Relaxed point defects in Sc3CuSiS7 (P63)

Each is one defect in a periodic cell, named by the atoms that it adds and removes. Nearby atoms may have rearranged, and its site needn't be the most stable one. Unless it was free, the lattice is the bulk crystal's, which may come from another functional.

Cu in place of one S atom (Cu7S41Sc18Si6, charge -1), loosely relaxed in r2SCAN:
72
Lattice="9.3596 0 -5.7929 -4.6798 8.1057 -5.7929 4.6798 8.1057 5.7929" pbc="T T T"
Cu 4.663 8.101 -10.994
S 6.64 7.179 -8.417
S 2.909 6.921 -8.17
S 4.512 10.243 -8.247
Cu 4.722 8.093 -7.956
S -0.087 8.85 -7.2
S 7.783 11.957 -7.236
S 6.479 3.648 -7
Sc 7.544 7.126 -6.049
Sc 4.388 11.091 -5.85
Sc 6.87 14.4 -5.923
Sc 9.006 3.04 -5.845
Sc 2.392 6.346 -5.767
Sc -2.002 6.856 -5.696
S 7.412 0.959 -5.431
S -2.862 9.267 -5.391
S 6.481 9.383 -5.351
S 9.443 14.036 -5.344
S 2.841 9.046 -5.237
S 5.023 5.897 -5.051
Cu 4.782 8.057 -5.022
Cu 7.015 4.693 -4.773
S 1.663 4.293 -4.262
S 9.376 7.248 -4.265
S 0.262 7.303 -4.338
S 6.242 12.368 -4.301
S 0.011 10.771 -4.151
S 2.937 12.666 -4.239
S 4.696 2.684 -4.113
S 9.386 10.832 -4.127
Si 8.892 5.235 -3.579
Si 0.076 5.414 -3.406
Si 4.702 13.484 -3.353
Sc 6.706 1.251 -2.983
Sc -2.327 9.876 -2.99
Sc 7.114 9.836 -2.917
Sc 0.331 13.233 -2.911
Sc 9.617 13.298 -2.946
Sc 2.46 1.614 -2.783
Sc 2.065 9.364 -2.845
Sc 11.487 9.383 -2.743
Sc 4.827 5.289 -2.571
S 6.623 7.151 -2.317
S 4.616 10.288 -2.293
S 2.836 6.975 -2.213
Cu 4.688 8.134 -2.131
S 6.43 3.491 -1.417
S -0.19 8.949 -1.442
S 9.217 8.957 -1.434
S 1.743 11.606 -1.384
S 7.854 11.968 -1.375
S 3.086 3.728 -1.338
S 0.017 5.417 -1.273
S 9.253 5.361 -1.31
S 4.728 13.498 -1.222
Si 4.708 2.655 -0.495
Si -0.019 10.849 -0.482
Si 9.38 10.821 -0.444
Sc 7.387 6.791 0.059
Sc 4.528 10.984 0.154
Sc 2.19 6.46 0.259
S 4.79 5.903 0.468
S 2.749 9.092 0.591
S 6.543 9.234 0.572
Cu 4.689 8.079 0.676
S 1.359 4.266 1.493
S 9.585 7.266 1.47
S 3 12.684 1.505
S 2.843 6.9 3.254
S 4.585 10.241 3.346
S 6.637 7.088 3.424
Cu 4.686 8.051 3.522

Cu in place of one S atom (Cu7S41Sc18Si6, charge -3), relaxed in r2SCAN:
72
Lattice="9.3596 0 -5.7929 -4.6798 8.1057 -5.7929 4.6798 8.1057 5.7929" pbc="T T T"
Cu 4.579 8.565 -10.321
Sc 6.772 9.921 -8.791
Sc 4.905 5.27 -8.551
Cu 4.191 10.348 -8.458
S 2.872 6.842 -8.077
S 6.562 7.183 -8.125
Cu 4.611 8.192 -7.838
S 6.403 3.412 -7.264
S -0.008 8.767 -7.168
S 7.749 12.03 -7.235
Sc 4.474 11.049 -5.878
Sc 6.973 14.406 -5.936
Sc 8.874 2.928 -5.824
Sc 7.631 7.099 -5.779
Sc 2.19 6.623 -5.671
Sc -2.127 6.815 -5.696
S -2.858 9.255 -5.466
S 4.695 5.905 -5.305
S 6.486 9.355 -5.315
Cu 4.752 8.063 -5.089
S 2.838 9.122 -5.072
S 9.433 14.285 -5.12
S 7.575 4.808 -4.407
S 0.049 7.382 -4.266
S 9.611 7.496 -4.309
S 6.256 12.372 -4.267
S 2.941 12.695 -4.306
S 4.69 2.622 -4.191
S 1.631 4.464 -4.25
S 0.117 10.814 -4.22
S 9.319 10.916 -4.166
Si -0.004 5.479 -3.36
Si 4.681 13.453 -3.351
Sc 6.586 0.931 -3.232
Si 9.266 4.34 -3.104
Sc 5.215 5.039 -3.019
Sc 11.136 9.17 -3.002
Sc 0.291 13.252 -3.016
Sc 7.089 9.843 -2.92
Sc 2.09 9.436 -2.668
Sc 2.454 1.556 -2.629
S 6.615 7.132 -2.428
S 2.768 7.014 -2.266
Cu 4.671 8.065 -2.199
S 4.626 10.268 -2.226
S 6.733 3.231 -1.599
S 3.405 3.75 -1.48
S -0.268 9.037 -1.49
S 9.069 8.845 -1.422
S 1.666 11.75 -1.358
S 7.775 11.851 -1.383
S 9.368 5.485 -1.274
S 0.023 5.43 -1.229
S 4.649 13.495 -1.217
Si 4.93 2.596 -0.55
Si 9.347 10.744 -0.519
Si -0.075 10.899 -0.504
Sc 7.355 6.878 -0.005
S 12.017 8.886 0.127
Sc 2.192 6.583 0.197
Sc 4.615 11.052 0.22
S 4.859 5.96 0.393
S 2.8 9.221 0.451
Cu 4.686 8.12 0.641
S 6.548 9.255 0.666
S 1.56 4.237 1.362
S 9.577 7.236 1.459
S 2.966 12.703 1.538
S 2.911 6.849 3.168
S 4.667 10.307 3.324
S 6.584 7.086 3.438
Cu 4.645 8.13 3.431

Cu in place of one S atom (Cu7S41Sc18Si6, charge +2, atomic moments summing to 0.7 μB), loosely relaxed in r2SCAN:
72
Lattice="9.3596 0 -5.7929 -4.6798 8.1057 -5.7929 4.6798 8.1057 5.7929" pbc="T T T"
Cu 4.803 8.213 -10.777
Sc 2.161 9.575 -8.397
S 2.907 7.031 -8.317
S 6.613 7.207 -8.221
Cu 4.716 8.226 -7.882
S 4.719 10.485 -7.774
S 6.495 3.509 -7.254
S -0.158 8.941 -7.293
S 7.846 11.817 -7.278
Cu 5.596 12.66 -7.068
Sc 9.09 3.062 -5.927
Sc 2.296 6.264 -5.917
Sc -1.94 6.911 -5.909
Sc 7.443 6.829 -5.811
S 4.835 5.842 -5.422
S 2.736 8.926 -5.385
S -2.759 9.297 -5.432
S 9.519 14.139 -5.355
Sc 7.079 15.003 -5.354
Sc 4.525 10.666 -5.175
Cu 4.697 7.953 -5.063
S 7.587 1.22 -5.014
S 6.561 9.114 -5.03
S 6.193 12.617 -4.682
S 1.508 4.24 -4.396
S 0.212 7.303 -4.404
S 7.659 4.618 -4.295
S 9.596 7.264 -4.272
S 2.91 12.609 -4.339
S 4.682 2.713 -4.191
S 0.03 10.802 -4.189
S 9.321 10.811 -4.167
Si -0.017 5.407 -3.494
Si 4.61 13.569 -3.549
Si 9.464 5.318 -3.341
Sc 2.405 1.756 -2.997
Sc 4.943 5.1 -2.99
Sc 11.298 9.342 -2.989
Sc -2.166 9.805 -3.024
Sc 9.732 13.281 -2.966
Sc 1.931 9.229 -2.949
Sc 0.203 13.274 -2.758
Sc 7.143 9.524 -2.582
S 2.89 6.881 -2.501
S 4.589 10.205 -2.522
S 6.658 6.977 -2.157
Cu 4.713 8.023 -2.19
S 12.063 6.934 -2.099
S 3.076 3.839 -1.48
S 1.749 11.551 -1.457
S 7.822 11.923 -1.515
S 6.356 3.642 -1.353
S -0.014 5.421 -1.351
S -0.199 8.825 -1.419
S 4.718 13.487 -1.408
S 9.332 8.912 -1.349
Si 4.627 2.727 -0.533
Si 0.037 10.724 -0.486
Si 9.412 10.869 -0.535
Sc 2.181 6.359 -0.101
Sc 4.281 11.072 -0.107
Sc 6.978 6.837 0.366
S 2.664 9.098 0.375
S 6.387 9.329 0.368
S 4.598 5.964 0.664
Cu 4.56 8.152 0.729
S 1.593 4.213 1.348
S 9.33 7.385 1.401
S 2.891 12.762 1.406
S 6.544 7.153 3.272
S 4.523 10.22 3.295
Cu 4.588 8.074 3.702

Cu in place of one S atom (Cu7S41Sc18Si6, charge -2, atomic moments summing to 0.6 μB), relaxed in r2SCAN:
72
Lattice="9.3596 0 -5.7929 -4.6798 8.1057 -5.7929 4.6798 8.1057 5.7929" pbc="T T T"
Cu 4.601 8.5 -10.3
Sc 4.915 5.256 -8.55
Cu 4.251 10.355 -8.456
S 6.575 7.178 -8.131
S 2.878 6.853 -8.047
Cu 4.632 8.19 -7.824
S 6.413 3.393 -7.27
S -0.09 8.779 -7.153
S 7.75 12.026 -7.234
Sc 8.925 2.933 -5.866
Sc 4.456 11.092 -5.882
Sc 6.982 14.442 -5.897
Sc 7.589 7.07 -5.766
Sc -2.09 6.817 -5.727
Sc 2.229 6.595 -5.628
S -2.873 9.266 -5.423
S 4.748 5.91 -5.312
S 6.47 9.37 -5.341
Cu 4.752 8.072 -5.067
S 2.832 9.121 -5.107
S 9.445 14.278 -5.127
S 7.585 4.743 -4.384
S 1.621 4.428 -4.254
S 0.062 7.365 -4.267
S 9.607 7.461 -4.33
S 6.253 12.381 -4.268
S 2.934 12.701 -4.305
S 4.673 2.625 -4.187
S 0.092 10.812 -4.199
S 9.308 10.912 -4.175
Si -0.009 5.459 -3.366
Si 4.676 13.459 -3.35
Sc 6.541 0.937 -3.144
Si 9.282 4.385 -3.076
Sc 11.1 9.172 -3.073
Sc 5.201 5.04 -3.008
Sc -2.416 9.898 -3.019
Sc 0.273 13.283 -2.992
Sc 7.095 9.84 -2.928
Sc 2.453 1.596 -2.72
Sc 2.11 9.429 -2.686
S 6.629 7.12 -2.44
S 2.788 6.997 -2.321
S 4.625 10.261 -2.26
Cu 4.687 8.056 -2.209
S 6.681 3.24 -1.558
S 3.361 3.767 -1.48
S -0.256 9.022 -1.483
S 9.091 8.832 -1.42
S 1.67 11.749 -1.37
S 7.785 11.849 -1.389
S 0.014 5.423 -1.232
S 9.372 5.5 -1.245
S 4.654 13.494 -1.218
Si 4.865 2.607 -0.534
Si 9.352 10.735 -0.523
Si -0.068 10.898 -0.512
Sc 7.343 6.887 -0.003
Sc 2.186 6.554 0.132
Sc 4.586 11.062 0.174
S 12.037 8.942 0.258
S 4.837 5.958 0.404
S 2.783 9.205 0.403
Cu 4.67 8.118 0.643
S 6.525 9.264 0.611
S 1.569 4.239 1.382
S 9.569 7.25 1.477
S 2.955 12.702 1.526
S 2.893 6.882 3.223
S 4.663 10.311 3.317
S 6.581 7.108 3.419
Cu 4.639 8.144 3.461

Cu in place of one Sc atom (Cu7S42Sc17Si6, charge -2), loosely relaxed in r2SCAN:
72
Lattice="9.3596 0 -5.7929 -4.6798 8.1057 -5.7929 4.6798 8.1057 5.7929" pbc="T T T"
Cu 4.688 8.161 -11.013
S 2.843 6.952 -8.277
S 4.591 10.252 -8.254
S 6.584 7.095 -8.222
Cu 4.665 8.098 -8.021
S -0.038 8.859 -7.269
S 6.37 3.658 -7.192
S 7.742 11.872 -7.236
Sc 4.432 11.018 -5.852
Sc 2.216 6.457 -5.848
Sc 7.295 6.737 -5.792
Sc -2.036 6.804 -5.761
Sc 6.923 14.525 -5.803
S 9.465 14.056 -5.354
S 4.714 5.957 -5.284
S 2.765 9.098 -5.262
S -2.74 9.161 -5.311
S 6.495 9.239 -5.308
Cu 4.673 8.106 -5
S 0.178 7.346 -4.351
S 1.606 4.379 -4.283
S 7.478 4.588 -4.265
S 9.383 7.291 -4.282
S 6.229 12.363 -4.317
S 2.933 12.614 -4.301
S 4.674 2.701 -4.185
S 0.01 10.789 -4.164
S 9.332 10.825 -4.157
Si 9.265 5.342 -3.44
Si 0.019 5.472 -3.384
Si 4.655 13.456 -3.396
Sc 6.75 1.301 -3.088
Sc 5.119 5.172 -2.92
Sc -2.251 9.706 -2.927
Sc 7.099 9.818 -2.907
Sc 0.201 13.267 -2.856
Sc 9.551 13.262 -2.948
Sc 2.452 1.641 -2.827
Sc 2.029 9.369 -2.845
Sc 11.603 9.464 -2.53
S 0.011 2.186 -2.311
S 2.829 6.983 -2.264
S 6.617 7.176 -2.316
S 4.575 10.271 -2.298
Cu 4.67 8.103 -2.115
S 3.234 3.769 -1.463
S 6.486 3.479 -1.407
S -0.149 8.897 -1.392
S 9.199 8.97 -1.444
S 1.707 11.62 -1.394
S 7.735 11.942 -1.41
S 9.344 5.39 -1.283
S 0.002 5.51 -1.273
S 4.673 13.478 -1.258
Cu 1.072 3.447 -0.687
Si 4.762 2.632 -0.505
Si -0.039 10.817 -0.492
Si 9.348 10.872 -0.528
Sc 7.279 6.797 0.097
Sc 4.503 11.015 0.147
Sc 2.191 6.588 0.189
S 12.025 8.935 0.305
S 4.764 5.949 0.523
S 6.52 9.261 0.539
Cu 4.672 8.121 0.741
S 2.756 9.165 0.715
S 1.562 4.346 1.465
S 9.475 7.253 1.47
S 2.978 12.697 1.513
S 2.888 6.921 3.346
S 6.624 7.065 3.372
Cu 4.721 8.107 3.567

Cu in place of one Sc atom (Cu7S42Sc17Si6, charge -1, atomic moments summing to 0.8 μB), loosely relaxed in r2SCAN:
72
Lattice="9.3596 0 -5.7929 -4.6798 8.1057 -5.7929 4.6798 8.1057 5.7929" pbc="T T T"
Cu 4.679 8.142 -10.976
S 2.854 6.949 -8.277
S 6.605 7.094 -8.214
S 4.59 10.251 -8.242
Cu 4.679 8.093 -8.005
S 6.37 3.652 -7.192
S -0.066 8.844 -7.239
S 7.777 11.885 -7.231
Sc 2.212 6.465 -5.843
Sc 7.255 6.728 -5.762
Sc -2.012 6.848 -5.773
Sc 4.405 11.019 -5.84
Sc 6.928 14.517 -5.817
S 9.487 14.061 -5.363
S 4.712 5.955 -5.275
S 2.755 9.083 -5.276
S 6.492 9.245 -5.338
S -2.842 9.28 -5.289
Cu 4.672 8.108 -5.009
S 1.607 4.362 -4.315
S 7.485 4.566 -4.266
S 0.167 7.333 -4.304
S 9.377 7.299 -4.296
S 6.223 12.375 -4.331
S 2.915 12.65 -4.308
S 4.687 2.698 -4.188
S -0.002 10.791 -4.162
S 9.343 10.825 -4.155
Si 0.025 5.423 -3.382
Si 9.245 5.363 -3.441
Si 4.653 13.474 -3.409
Sc 6.744 1.279 -3.086
Sc 9.558 13.26 -2.953
Sc 2.514 1.617 -2.895
Sc 5.1 5.163 -2.903
Sc 2.024 9.363 -2.865
Sc -2.252 9.727 -2.857
Sc 7.1 9.822 -2.932
Sc 0.249 13.259 -2.88
Sc 11.575 9.456 -2.522
S 6.611 7.176 -2.355
S 4.574 10.274 -2.351
S 0.052 2.194 -2.302
S 2.829 6.985 -2.256
Cu 4.67 8.11 -2.118
S 3.21 3.75 -1.466
S 9.191 8.962 -1.45
S 6.479 3.463 -1.411
S -0.127 8.891 -1.387
S 1.737 11.61 -1.397
S 7.736 11.943 -1.425
S 9.349 5.388 -1.291
S 4.668 13.499 -1.267
S 0.037 5.394 -1.244
Si 4.747 2.636 -0.504
Cu 0.922 3.284 -0.472
Si -0.009 10.812 -0.488
Si 9.339 10.868 -0.535
Sc 7.303 6.82 0.05
Sc 4.48 11.053 0.066
Sc 2.228 6.645 0.202
S 12.023 8.929 0.294
S 4.777 5.958 0.502
S 6.522 9.275 0.501
S 2.784 9.188 0.739
Cu 4.693 8.129 0.759
S 1.58 4.375 1.47
S 9.482 7.273 1.463
S 2.972 12.704 1.493
S 2.895 6.92 3.326
S 6.632 7.092 3.381
Cu 4.72 8.114 3.605

Cu in place of one Si atom (Cu7S42Sc18Si5, charge -3), loosely relaxed in r2SCAN:
72
Lattice="9.3596 0 -5.7929 -4.6798 8.1057 -5.7929 4.6798 8.1057 5.7929" pbc="T T T"
Cu 4.714 8.162 -10.89
Sc 4.739 5.23 -8.386
S 4.601 10.27 -8.258
S 6.579 6.944 -8.12
S 2.838 7.031 -8.065
Cu 4.76 8.124 -7.998
S 6.33 3.33 -7.337
S 7.667 12.029 -7.212
S 0.071 8.925 -7.147
Sc 4.451 11.195 -5.847
Sc 6.794 14.464 -5.847
Sc 8.959 3.068 -5.718
Sc 7.547 6.912 -5.71
Sc -2.217 6.561 -5.634
Sc 2.111 6.746 -5.63
S 4.548 5.896 -5.434
S -2.705 9.091 -5.43
S 7.437 0.965 -5.318
S 6.474 9.284 -5.328
Cu 4.711 8.043 -5.102
S 2.839 9.202 -5.076
S 9.333 14.067 -5.072
S 7.428 4.659 -4.461
S 9.703 7.44 -4.471
S 1.679 4.494 -4.267
S -0.054 7.32 -4.266
S 4.682 2.579 -4.183
S 0.097 10.875 -4.184
S 9.249 10.861 -4.185
S 6.246 12.418 -4.242
S 2.95 12.699 -4.247
Cu 9.361 5.403 -3.535
Si -0.002 5.408 -3.39
Si 4.678 13.511 -3.327
Sc 5.16 5.023 -3.167
Sc 11.119 9.219 -3.173
Sc -2.244 10.061 -3.161
Sc 6.795 1.319 -2.927
Sc 7.099 9.682 -2.938
Sc 0.148 13.336 -2.934
Sc 2.462 1.493 -2.607
Sc 2.165 9.498 -2.598
S 6.598 7.093 -2.478
S 0.061 2.222 -2.329
S 2.735 7.046 -2.344
S 4.666 10.245 -2.273
S 1.865 15.156 -2.276
Cu 4.664 8.034 -2.206
S 3.3 3.822 -1.541
S -0.266 9.063 -1.541
S 6.581 3.565 -1.415
S 9.145 8.726 -1.423
S 7.687 11.69 -1.353
S 1.601 11.823 -1.356
S -0.002 5.399 -1.246
S 9.361 5.403 -1.234
S 4.682 13.511 -1.203
Si 4.828 2.77 -0.523
Si 9.336 10.642 -0.526
Si -0.126 10.911 -0.525
Sc 7.47 6.76 -0.058
Sc 2.218 6.182 0.049
Sc 4.781 11.017 0.161
S 2.833 9.345 0.356
S 4.804 5.962 0.468
Cu 4.594 8.109 0.696
S 6.539 9.15 0.713
S 1.608 4.089 1.334
S 9.519 7.308 1.547
S 3.048 12.514 1.526
S 2.853 6.958 3.328
Cu 4.633 8.162 3.582

Cu in place of one Si atom (Cu7S42Sc18Si5, charge -2, atomic moments summing to 0.8 μB), loosely relaxed in r2SCAN:
72
Lattice="9.3596 0 -5.7929 -4.6798 8.1057 -5.7929 4.6798 8.1057 5.7929" pbc="T T T"
Cu 4.698 8.146 -10.908
Sc 4.724 5.239 -8.398
S 4.588 10.296 -8.265
S 6.57 6.985 -8.222
S 2.838 7.03 -8.065
Cu 4.743 8.147 -8.013
S 6.339 3.374 -7.308
S 7.672 12.005 -7.201
S 0.052 8.928 -7.146
Sc 7.52 6.976 -5.851
Sc 8.994 3.04 -5.765
Sc 4.449 11.179 -5.83
Sc 6.81 14.454 -5.812
Sc -2.215 6.579 -5.624
Sc 2.126 6.719 -5.633
S 4.61 5.904 -5.452
S -2.745 9.131 -5.454
S 7.436 0.986 -5.315
S 6.466 9.302 -5.329
Cu 4.712 8.049 -5.106
S 2.832 9.195 -5.103
S 9.336 14.052 -5.088
S 7.494 4.756 -4.484
S 9.659 7.408 -4.48
S 1.684 4.464 -4.285
S -0.036 7.316 -4.279
S 4.7 2.617 -4.174
S 9.266 10.836 -4.169
S 0.094 10.866 -4.182
S 6.248 12.404 -4.223
S 2.949 12.69 -4.233
Si 0.006 5.394 -3.414
Cu 9.407 5.409 -3.438
Si 4.679 13.505 -3.316
Sc -2.256 10.06 -3.164
Sc 5.146 5.076 -3.134
Sc 11.158 9.23 -3.099
Sc 6.777 1.32 -2.919
Sc 7.105 9.699 -2.928
Sc 0.151 13.307 -2.911
Sc 2.445 1.491 -2.581
Sc 2.154 9.477 -2.641
S 2.774 7.014 -2.406
S 6.618 7.106 -2.44
S 4.644 10.238 -2.263
S 1.86 15.147 -2.268
Cu 4.68 8.035 -2.2
S 3.284 3.834 -1.531
S -0.279 9.027 -1.532
S 6.569 3.575 -1.422
S 9.153 8.752 -1.411
S 1.608 11.771 -1.353
S 0.005 5.397 -1.278
S 7.686 11.701 -1.348
S 9.357 5.408 -1.178
S 4.679 13.508 -1.193
Si 4.818 2.774 -0.525
Si 9.34 10.669 -0.511
Si -0.124 10.882 -0.511
Sc 2.24 6.221 -0.01
Sc 7.461 6.765 -0.015
Sc 4.753 11.02 0.155
S 2.786 9.219 0.373
S 4.806 5.957 0.488
Cu 4.618 8.11 0.703
S 6.545 9.158 0.727
S 1.622 4.117 1.329
S 3.039 12.502 1.513
S 9.526 7.306 1.563
S 2.834 6.935 3.349
S 4.689 10.302 3.427
Cu 4.621 8.134 3.587

Cu in place of one Si atom (Cu7S42Sc18Si5, charge -4, atomic moments summing to 0.7 μB), loosely relaxed in r2SCAN:
72
Lattice="9.3596 0 -5.7929 -4.6798 8.1057 -5.7929 4.6798 8.1057 5.7929" pbc="T T T"
Cu 4.709 8.146 -10.909
Sc 4.718 5.241 -8.354
S 4.609 10.273 -8.27
S 6.573 6.935 -8.119
S 2.833 7.043 -8.06
Cu 4.76 8.128 -8.007
S 6.324 3.332 -7.342
S 0.078 8.918 -7.153
S 7.663 12.04 -7.195
Sc 4.458 11.193 -5.854
Sc 6.823 14.415 -5.881
Sc 8.984 3.054 -5.711
Sc 7.513 6.882 -5.709
Sc -2.226 6.562 -5.637
Sc 2.108 6.755 -5.629
S 4.543 5.896 -5.436
S -2.716 9.095 -5.429
S 7.443 0.968 -5.335
S 6.467 9.281 -5.333
Cu 4.704 8.043 -5.107
S 2.835 9.206 -5.061
S 9.339 14.056 -5.049
S 7.432 4.637 -4.459
S 9.65 7.454 -4.462
S 1.68 4.504 -4.263
S -0.063 7.324 -4.266
S 2.958 12.697 -4.252
S 4.687 2.575 -4.187
S 0.098 10.88 -4.19
S 9.246 10.857 -4.183
S 6.25 12.403 -4.24
Cu 9.358 5.404 -3.535
Si -0.005 5.413 -3.386
Si 4.686 13.509 -3.336
Sc 5.201 5.01 -3.168
Sc 11.096 9.193 -3.169
Sc -2.23 10.103 -3.169
Sc 6.806 1.328 -2.945
Sc 7.097 9.664 -2.942
Sc 0.135 13.327 -2.946
Sc 2.468 1.489 -2.586
Sc 2.165 9.5 -2.583
S 6.597 7.099 -2.477
S 0.068 2.224 -2.326
S 2.719 7.054 -2.317
S 4.671 10.241 -2.262
S 1.86 15.157 -2.278
Cu 4.657 8.028 -2.209
S 3.31 3.821 -1.547
S -0.271 9.077 -1.543
S 6.593 3.553 -1.413
S 9.135 8.726 -1.415
S 1.6 11.829 -1.353
S 7.678 11.681 -1.348
S -0.002 5.406 -1.241
S 9.358 5.394 -1.242
S 4.682 13.511 -1.209
Si 4.832 2.764 -0.532
Si 9.335 10.643 -0.528
Si -0.124 10.919 -0.52
Sc 7.48 6.772 -0.047
Sc 2.218 6.243 0.104
Sc 4.785 11.016 0.171
S 2.833 9.344 0.363
S 4.815 5.968 0.456
Cu 4.603 8.116 0.683
S 6.543 9.159 0.731
S 1.621 4.115 1.334
S 9.544 7.299 1.535
S 3.051 12.513 1.527
S 2.845 6.952 3.279
Cu 4.621 8.16 3.558

Sc in place of one S atom (Cu6S41Sc19Si6, charge +1), loosely relaxed in r2SCAN:
72
Lattice="9.3596 0 -5.7929 -4.6798 8.1057 -5.7929 4.6798 8.1057 5.7929" pbc="T T T"
Cu 4.753 8.225 -10.706
S 2.933 6.993 -8.24
S 6.485 7.285 -8.17
Cu 4.564 8.443 -7.909
S 4.83 10.609 -7.631
S 6.466 3.55 -7.267
S -0.432 8.82 -7.238
S 7.815 11.911 -7.137
Sc 9.123 3.064 -5.851
Sc -1.977 6.987 -5.894
Sc 2.311 6.401 -5.813
Sc 7.45 6.812 -5.841
Sc 7.142 14.835 -5.586
S 4.79 5.811 -5.428
S 9.564 14.182 -5.366
S 2.83 8.957 -5.275
S -2.844 9.385 -5.311
S 7.528 1.143 -5.177
Sc 4.796 10.641 -5.067
Cu 4.761 7.912 -4.954
S 6.68 8.989 -4.841
S 3.138 12.606 -4.594
S 9.677 7.365 -4.476
S 1.508 4.29 -4.402
S 0.193 7.352 -4.364
S 6.425 12.585 -4.408
S 4.603 2.663 -4.266
S 7.713 4.647 -4.258
S 0.022 10.818 -4.18
S 9.429 10.892 -4.22
Si -0.029 5.441 -3.496
Si 4.771 13.527 -3.53
Si 9.609 5.55 -3.354
Sc 2.274 1.845 -3.051
Sc 11.325 9.44 -3.084
Sc 6.32 1.003 -2.992
Sc 4.942 5.034 -3.038
Sc 1.977 9.249 -2.907
Sc -2.245 9.928 -2.883
Sc 9.658 13.313 -2.949
Sc 0.041 13.34 -2.719
S 2.924 6.84 -2.521
S 4.586 10.109 -2.459
Sc 7.091 9.427 -2.353
S 12.115 6.981 -2.267
Cu 4.785 7.892 -2.122
S 6.72 6.783 -1.947
S 6.192 3.185 -1.566
S 1.772 11.638 -1.567
S 3.041 3.837 -1.49
S -0.219 8.919 -1.452
S 7.803 11.846 -1.53
Sc 8.142 4.681 -1.388
S -0.022 5.422 -1.358
S 9.391 8.86 -1.411
S 4.671 13.51 -1.401
Si 9.406 10.821 -0.609
Si 4.437 2.599 -0.472
Si 0.084 10.823 -0.539
Sc 2.218 6.309 -0.146
Sc 4.293 11.134 -0.12
S 2.688 9.184 0.29
S 6.339 9.378 0.353
Sc 6.983 6.93 0.65
S 4.624 5.941 0.654
Cu 4.522 8.131 0.655
S 1.627 4.275 1.389
S 9.495 7.371 1.411
S 2.886 12.818 1.4
S 6.521 7.074 3.268
S 4.493 10.289 3.301
Cu 4.629 8.14 3.55

Sc in place of one S atom (Cu6S41Sc19Si6, charge +3), loosely relaxed in r2SCAN:
72
Lattice="9.3596 0 -5.7929 -4.6798 8.1057 -5.7929 4.6798 8.1057 5.7929" pbc="T T T"
Cu 4.726 8.195 -10.767
Sc 5.049 5.269 -8.726
S 2.924 7.004 -8.275
S 6.52 7.284 -8.139
Cu 4.58 8.406 -7.897
S 4.791 10.595 -7.713
S 6.463 3.566 -7.23
S -0.464 8.775 -7.246
S 7.782 11.874 -7.115
Sc -1.952 6.939 -5.891
Sc 9.202 3.018 -5.808
Sc 2.341 6.336 -5.826
Sc 7.439 6.705 -5.809
Sc 7.169 14.761 -5.525
S 9.586 14.151 -5.372
S 4.86 5.808 -5.294
S 2.822 8.937 -5.283
S -2.848 9.349 -5.273
S 7.489 1.098 -5.225
Sc 4.747 10.581 -5.162
Cu 4.745 7.913 -4.953
S 6.658 9 -5.036
S 3.115 12.603 -4.677
S 1.524 4.273 -4.361
S 0.225 7.323 -4.366
S 9.642 7.388 -4.45
S 6.406 12.461 -4.337
S 4.576 2.659 -4.229
S 7.815 4.592 -4.23
S 0.027 10.788 -4.17
S 9.426 10.915 -4.213
Si -0.015 5.43 -3.468
Si 4.745 13.485 -3.533
Si 9.764 5.599 -3.3
Sc 6.293 1.002 -3.027
Sc 2.238 1.823 -3.005
Sc 11.293 9.433 -3.012
Sc 4.824 5.029 -2.905
Sc 2.009 9.261 -2.894
Sc -2.195 9.878 -2.863
Sc 7.273 10.059 -2.849
Sc -0.032 13.301 -2.752
S 3.017 6.905 -2.451
S 4.671 10.168 -2.497
S 12.036 6.955 -2.221
Cu 4.944 7.985 -2.16
S 6.719 6.675 -1.917
Sc 8.083 4.628 -1.62
S 1.759 11.658 -1.565
S 6.147 3.137 -1.533
S -0.159 8.9 -1.454
S 9.176 8.987 -1.495
S 2.982 3.796 -1.439
S 7.843 12.073 -1.421
S 4.643 13.5 -1.406
S -0.001 5.406 -1.328
Si 0.082 10.812 -0.562
Si 9.387 10.879 -0.562
Si 4.385 2.542 -0.453
Sc 2.194 6.372 -0.122
Sc 4.309 11.136 -0.11
S 2.679 9.226 0.331
S 6.332 9.36 0.394
S 4.607 5.966 0.649
Sc 6.922 6.964 0.661
Cu 4.499 8.161 0.69
S 1.72 4.312 1.405
S 9.488 7.31 1.36
S 2.9 12.801 1.424
S 6.482 7.052 3.247
S 4.472 10.256 3.354
Cu 4.571 8.093 3.546
